Relaxed structures: amorphous Al73B22Si5 oxide

A learned potential made each cell by melting and quenching, and DFT then relaxed it at 0 K.

A cell of the glass, with its volume free (Al29B9O61Si2), relaxed in r2SCAN+rVV10:
101
Lattice="10.1447 0 0 0 10.1447 0 0 0 10.1447" pbc="T T T"
Al 0.773 7.835 0.264
Al 8.782 1.5 0.45
O 1.98 3.863 0.351
Al 4.505 8.458 0.419
O 7.481 2.797 0.52
O 2.364 6.882 0.85
O 2.305 1.595 0.954
B 4.731 4.449 1.014
O 7.532 7.62 1.037
O 4.694 2.952 1.067
Si 2.301 0.025 1.314
O 6.116 4.786 1.354
O 8.441 0.037 1.493
O 4.878 7.176 1.542
O 3.795 9.63 1.467
Al 2.967 3.079 1.707
O 9.55 2.354 1.915
Al 6.282 2.955 1.929
O 9.363 5.17 1.897
Al 6.446 6.466 1.86
O 10.144 7.674 1.88
O 3.723 4.792 2.023
Al 8.644 8.473 2.071
Al 3.39 6.511 2.293
O 1.294 9.91 2.495
B 7.726 0.268 2.67
Si 9.392 3.742 2.65
O 6.989 1.392 2.859
Al 0.196 6.215 2.929
O 2.777 2.493 3.388
O 1.897 6.377 3.374
O 7.834 9.273 3.457
O 8.008 3.825 3.625
O 6.628 6.419 3.584
O 5.549 3.082 3.711
O 0.475 4.059 3.692
O 3.972 6.734 4.102
Al 1.431 9.818 4.197
O 9.202 6.614 4.325
Al 7.129 2.398 4.439
Al 1.373 2.83 4.512
B 2.648 6.553 4.544
Al 4.061 2.792 4.592
O 0.445 8.471 4.615
Al 7.734 5.466 4.717
O 0.654 1.19 4.789
O 2.991 9.526 4.755
Al 5.471 7.191 5.042
B 9.513 7.818 4.985
O 5.806 9.018 5.02
O 8.284 0.952 5.06
Al 7.432 9.582 5.544
O 2.663 3.575 5.558
Al 4.371 9.918 5.612
B 9.581 1.247 5.671
O 4.489 1.574 5.789
O 2.173 6.468 5.762
O 6.708 6.306 5.941
O 9.589 2.666 6.047
O 7.038 3.028 6.018
O 8.708 8.394 5.978
O 8.512 4.821 6.306
B 8.25 3.442 6.57
O 4.527 7.478 6.647
O 9.844 0.475 6.972
Al 2.479 4.136 7.21
Al 2.845 7.203 7.237
O 6.81 9.955 7.21
Al 7.737 6.173 7.389
O 4.232 9.882 7.399
O 1.601 8.56 7.542
Al 9.92 8.716 7.548
O 9.55 6.817 7.585
Al 4.376 1.64 7.661
Al 9.927 2.121 7.822
O 4.067 3.524 7.881
O 8.397 3.01 8
O 1.231 3.195 7.971
Al 5.391 8.472 7.976
O 2.562 5.659 8.088
B 6.863 0.715 8.309
O 6.972 7.533 8.259
O 5.919 1.659 8.464
O 6.146 4.571 8.492
Al 2.704 9.601 8.515
O 2.819 1.252 8.584
B 4.849 4.351 8.702
B 9.647 6.097 8.755
O 8.498 5.381 9.017
O 3.717 8.085 8.965
O 7.855 0.442 9.24
Al 7.538 3.875 9.268
O 9.462 8.567 9.367
O 0.04 1.677 9.532
Al 1.697 2.342 9.562
O 0.563 6.204 9.602
Al 7.608 8.646 9.574
O 5.851 9.105 9.686
O 4.253 4.953 9.842
Al 2.297 5.49 9.859
O 1.707 9.39 10.106

A cell of the glass, with its volume free (Al29B9O61Si2), relaxed in r2SCAN+rVV10:
101
Lattice="10.219 0 0 0 10.219 0 0 0 10.219" pbc="T T T"
O 3.647 3.007 0.088
O 0.796 5.572 0.235
Al 6.41 8.766 0.333
O 9.449 3.071 0.664
O 8.09 8.309 0.72
O 3.57 0.517 0.752
O 6.855 2.116 0.88
Al 5.235 3.64 0.948
O 5.808 7.053 0.939
O 0.529 8.744 0.884
Al 0.381 4.263 1.262
O 1.175 1.294 1.444
B 4.142 9.674 1.405
Al 4.045 6.835 1.595
O 3.387 8.545 1.602
O 5.51 9.726 1.635
Al 2.909 2.05 1.657
O 4.281 5.004 1.749
Al 8.057 3.407 1.808
O 1.877 3.624 1.82
O 6.702 4.513 1.78
Al 9.294 8.728 1.945
Al 1.54 7.966 2.126
O 4.704 2.395 2.261
Al 6.373 6.095 2.436
O 2.415 6.484 2.397
Al 6.151 1.366 2.489
O 9.4 4.837 2.472
Al 2.779 4.803 2.638
O 10.031 7.208 2.658
B 9.104 6.179 2.81
O 9.274 10.205 2.919
Al 0.814 0.781 3.096
O 7.862 6.613 3.098
O 7.597 2.406 3.174
O 5.012 6.853 3.295
O 2.469 1.509 3.377
O 1.32 9.169 3.438
O 6.739 0.254 3.871
Al 8.388 1.115 4.038
O 10.136 2.03 4.142
O 4.129 0.164 4.249
O 1.932 4.386 4.196
B 3.365 1.282 4.397
Al 4.369 7.173 4.871
Al 0.237 3.601 4.971
O 2.96 8.086 5.049
Al 5.566 9.867 5.033
Si 1.549 8.83 5.066
O 9.236 4.788 5.246
B 2.44 5.022 5.279
O 3.471 2.187 5.405
O 3.767 5.444 5.387
O 1.345 0.131 5.595
O 5.601 8.18 5.696
O 8.5 1.119 5.831
O 0.595 7.83 5.923
B 8.397 5.26 6.243
O 7.944 6.551 6.245
Al 0.048 1.072 6.29
O 1.528 5.136 6.274
O 5.66 0.764 6.452
O 0.548 2.772 6.594
Al 4.48 2.069 6.781
O 5.272 3.624 7.019
Al 6.696 7.467 7.009
Al 7.284 0.747 7.086
O 7.638 9.141 7.062
Al 4.173 5.123 7.196
Al 1.19 6.778 7.175
O 8.03 4.422 7.269
O 3.018 6.679 7.453
O 9.825 10.045 7.548
O 5.474 6.23 7.638
B 8.863 9.11 7.668
Al 1.178 3.987 7.762
Al 6.709 3.735 8.073
O 2.986 4.135 8.126
O 0.26 5.551 8.188
O 3.56 1.783 8.279
O 7.334 2.055 8.295
O 1.45 7.939 8.716
O 9.15 8.274 8.741
O 3.865 9.038 8.742
Si 3.075 7.638 8.768
O 6.93 7.47 9.028
B 2.972 3.011 9.078
Al 3.188 0.347 9.225
O 1.471 0.42 9.236
O 1.409 2.946 9.241
Al 0.341 9.328 9.401
O 6.562 10.066 9.417
B 10.101 5.831 9.516
Al 5.642 6.212 9.463
O 5.921 4.445 9.556
B 8.274 7.497 9.637
Al 7.59 1.163 9.825
O 9.252 0.574 9.943
O 8.836 6.233 9.858
O 3.823 6.683 9.876
Al 0.402 1.692 10.163

A cell of the glass, with its volume free (Al29B9O61Si2), relaxed in r2SCAN+rVV10:
101
Lattice="10.1745 0 0 0 10.1745 0 0 0 10.1745" pbc="T T T"
O 2.159 3.219 0.08
O 9.896 2.045 0.163
Al 7.743 9.214 0.332
O 0.927 7.314 0.492
O 4.491 3.279 0.611
B 5.863 3.287 0.617
O 10.165 4.703 0.657
B 7.478 6.43 0.743
O 3.188 9.202 0.65
Al 5.03 9.508 1.108
O 7.998 7.669 1.178
O 9.303 9.736 1.156
O 6.685 0.075 1.344
Si 0.718 5.991 1.366
O 1.819 0.97 1.493
Al 3.117 2.414 1.465
O 7.113 5.488 1.61
B 2.872 0.032 1.681
O 4.098 0.846 1.731
O 6.576 2.947 1.75
O 2.186 5.474 1.758
Al 0.056 0.856 2.048
Al 9.276 8.301 2.319
Al 6.963 1.356 2.457
O 9.99 6.553 2.644
O 5.128 8.411 2.622
O 8.653 1.526 2.787
O 3.072 3.49 2.912
O 2.754 9.377 2.946
Al 7.09 4.489 3.001
B 2.534 4.967 3.035
O 0.356 9.517 3.133
B 1.529 8.986 3.431
Al 3.666 7.748 3.502
O 0.783 2.048 3.6
O 8.769 4.2 3.606
O 3.429 5.956 3.64
O 8.147 8.742 3.614
Al 6.386 8.94 3.791
O 6.132 0.581 3.869
Al 9.343 2.582 3.972
O 1.392 4.672 3.968
O 1.652 7.845 4.134
O 6.087 3.208 4.178
O 6.148 5.477 4.16
Al 9.94 5.417 4.279
Al 2.153 2.91 4.382
B 5.504 4.417 4.684
Al 5.301 1.785 4.867
O 3.582 1.815 5.113
O 8.996 6.626 5.153
O 4.046 7.778 5.192
Al 8.533 8.338 5.336
O 4.377 4.363 5.437
O 6.505 8.156 5.355
Al 3.665 5.985 5.515
O 8.987 2.22 5.636
Al 1.396 7.898 5.863
O 1.752 3.026 6.177
O 9.912 4.634 6.197
O 1.928 6.259 6.182
O 10.081 8.742 6.271
O 7.726 9.836 6.256
O 6.053 1.817 6.447
Al 7.758 1.352 6.506
B 6.831 8.685 6.625
O 2.466 9.075 6.608
Al 0.069 2.898 6.808
Al 8.538 5.899 6.793
Al 3.261 2.299 6.86
Al 4.014 8.201 6.959
O 4.372 6.416 7.139
O 7.847 7.736 7.186
O 7.183 4.917 7.258
O 5.601 9.042 7.439
Al 1.007 5.356 7.466
Al 1.528 0.07 7.598
O 0.135 1.214 7.61
O 9.918 6.557 7.91
O 2.83 1.079 7.969
O 4.359 3.154 7.996
Al 9.471 8.31 8.013
O 7.858 1.927 8.172
Al 5.997 2.317 8.214
O 0.373 3.79 8.397
B 3.728 6.242 8.419
O 2.537 5.291 8.489
Al 6.378 5.227 8.748
O 3.321 7.625 8.715
O 0.878 9.072 8.756
B 5.691 9.642 8.754
O 8.496 9.582 8.942
O 5.567 0.768 8.975
Al 9.182 1.075 8.978
O 4.672 5.539 9.305
Al 3.584 4.053 9.351
O 6.451 3.555 9.572
O 7.382 6.337 9.587
Al 2.073 8.267 9.779
O 5.88 8.776 9.818
Si 0.542 3.43 9.978

A cell of the glass, with its volume free (Al29B9O61Si2), relaxed in r2SCAN+rVV10:
101
Lattice="10.4646 0 0 0 10.4646 0 0 0 10.4646" pbc="T T T"
O 6.679 2.702 0.047
B 1.913 5.327 0.089
O 10.253 3.105 0.229
Al 4.078 4.686 0.24
Al 8.59 6.257 0.184
O 7.022 7.27 0.151
Al 5.077 9.777 0.191
B 3.246 0.822 0.328
O 3.104 6.234 0.299
O 2.239 1.677 0.382
Al 10.459 9.476 0.498
O 1.367 8.526 0.878
Al 8.001 9.044 0.99
O 4.392 0.881 1.1
O 1.595 4.754 1.402
Al 2.744 7.645 1.397
O 9.054 7.681 1.441
O 4.3 8.578 1.457
Al 10.395 4.134 1.619
O 6.389 9.406 1.613
O 4.082 3.767 1.716
O 9.177 5.325 1.781
O 9.341 10.185 1.787
B 5.433 8.634 2.266
Al 4.63 2.15 2.354
Al 2.441 3.744 2.646
Al 9.056 6.689 2.91
O 0.626 3.365 3.013
O 2.629 6.862 2.965
O 3.08 2.145 3.23
O 5.998 1.812 3.282
Al 9.559 0.264 3.419
O 5.575 8.067 3.461
O 1.887 9.379 3.488
O 7.49 6.638 3.624
B 6.173 6.822 3.825
O 0.666 0.877 3.922
O 8.842 1.802 4.012
B 1.796 0.093 4.135
O 10.423 6.802 4.094
Al 1.537 7.808 4.144
O 2.911 4.376 4.294
O 5.292 5.926 4.323
Al 3.55 6.017 4.293
Al 7.135 1.775 4.543
Al 10.354 2.742 4.452
O 9.227 9.505 4.616
Al 2.887 2.613 4.932
O 2.698 0.526 5.087
O 9.568 4.249 5.137
O 2.666 7.093 5.365
O 7.106 0.324 5.583
O 6.906 3.201 5.587
Al 10.096 5.887 5.618
O 1.234 2.683 5.674
O 0.861 8.733 5.838
Si 9.931 9.537 6.046
O 4.122 2.29 6.152
Al 8.112 4.36 6.216
O 8.432 6.196 6.276
B 6.435 9.936 6.33
Al 3.588 0.508 6.588
Al 5.568 3.093 6.768
O 6.664 8.609 6.824
O 5.173 10.244 6.845
O 10.151 0.519 6.874
Al 2.01 7.73 6.858
O 0.708 6.283 6.952
Al 0.939 1.772 7.124
O 5.556 4.765 7.186
O 9.117 8.917 7.343
O 3.17 9.13 7.32
O 4.41 6.863 7.354
Al 8.041 7.42 7.51
B 5.413 6.006 7.586
Al 4.876 8.565 7.581
O 8.572 3.829 7.73
O 2.325 0.923 7.777
O 5.98 2.115 8.098
O 0.454 2.773 8.424
O 6.539 6.606 8.364
O 1.393 8.106 8.524
Al 0.312 6.725 8.633
Al 9.391 10.371 8.622
Al 2.064 9.796 8.74
O 8.469 1.456 9.018
O 9.065 6.844 8.96
Al 9.251 3.194 9.147
Si 6.82 1.575 9.326
O 5.273 8.344 9.384
B 6.23 7.363 9.541
O 0.526 10.414 9.476
O 6.344 0.136 9.775
O 2.606 4.165 9.789
Al 1.391 2.834 9.897
O 3.373 10.185 9.93
O 0.729 5.736 9.962
O 8.863 9.351 9.971
O 8.061 4.562 10.122
O 5.686 4.853 10.18
B 6.791 4.07 10.269

A cell of the glass, with its volume free (Al29B9O61Si2), relaxed in r2SCAN+rVV10:
101
Lattice="10.2396 0 0 0 10.2396 0 0 0 10.2396" pbc="T T T"
B 4.292 5.589 0.115
O 3.759 6.84 0.119
Al 0.726 3.76 0.159
Al 6.431 9.463 0.22
O 7.325 7.87 0.281
O 6.666 0.927 0.496
O 5.472 3.061 0.648
B 6.462 4.218 0.637
O 5.701 5.539 0.556
B 1.397 9.242 0.59
Al 3.45 3 0.819
O 0.894 0.304 0.92
O 0.509 8.225 0.858
O 3.575 4.745 1.23
Al 8.863 8.349 1.177
Al 0.622 6.424 1.306
O 4.998 9.237 1.284
O 1.677 2.873 1.642
O 3.605 1.453 1.722
O 10.236 4.52 1.703
O 9.171 6.695 1.846
O 7.134 4.307 1.957
Al 1.853 1.143 2.218
O 8.486 9.421 2.444
Al 4.358 0.045 2.547
O 1.924 6.77 2.497
Al 8.673 5.118 2.554
Al 3.206 5.574 2.766
O 2.584 9.807 2.896
Al 0.885 3.638 3.11
Al 6.027 5.098 3.165
O 4.702 6.3 3.384
O 5.765 0.864 3.539
Al 2.03 8.264 3.511
O 0.705 1.8 3.597
O 7.48 5.87 3.753
O 9.651 4.34 3.936
O 2.438 4.356 3.878
O 5.031 8.984 3.907
O 5.195 3.895 4.093
O 0.388 8.534 4.095
Al 8.847 9.227 4.08
B 6.036 9.873 4.098
O 7.609 2.911 4.657
Al 5.904 2.324 4.764
O 2.935 7.628 4.839
O 7.167 9.554 4.78
Al 4.714 7.456 4.881
B 10.22 7.507 4.976
Si 0.314 1.416 5.182
O 4.115 2.092 5.17
Al 3.723 3.909 5.228
O 8.864 7.703 5.177
O 9.308 0.308 5.327
Si 8.829 3.749 5.257
Al 7.714 6.361 5.397
O 0.709 6.562 5.498
O 1.629 0.841 5.813
O 6.216 7.107 5.83
O 9.998 2.767 5.87
O 3.891 5.679 6.15
Al 7.721 0.166 6.243
O 8.466 5.015 6.196
O 6.479 1.343 6.302
Al 2.296 6.691 6.278
Al 3.05 1.606 6.462
O 4.508 8.549 6.6
O 2.818 3.338 6.805
O 5.801 3.888 6.809
B 3.487 9.314 7.125
O 2.286 8.546 7.279
O 7.609 9.063 7.435
O 3.599 0.334 7.479
Al 5.137 5.314 7.479
Al 5.982 8.157 7.505
Al 6.551 2.552 7.617
O 1.698 5.699 7.639
B 1.091 9.024 7.893
O 8.273 2.411 8.006
O 0.171 8.005 7.963
O 6.14 6.545 8.246
O 0.776 0.02 8.34
Al 2.615 4.298 8.26
Al 0.135 5.916 8.503
O 9.96 4.144 8.628
Al 8.78 8.353 8.586
B 9.178 3.036 8.786
O 5.573 1.906 8.867
O 4.146 4.935 8.948
O 8.739 6.603 8.886
O 5.393 8.948 9.055
O 2.296 3.2 9.595
Al 10.095 0.622 9.728
Al 7.144 6.164 9.678
O 7.383 4.359 9.805
O 9.764 2.324 9.904
O 8.894 9.578 9.868
O 1.009 5.645 10.054
B 5.95 1.906 10.154
Al 4.097 8.475 10.203
O 2.537 9.177 10.186
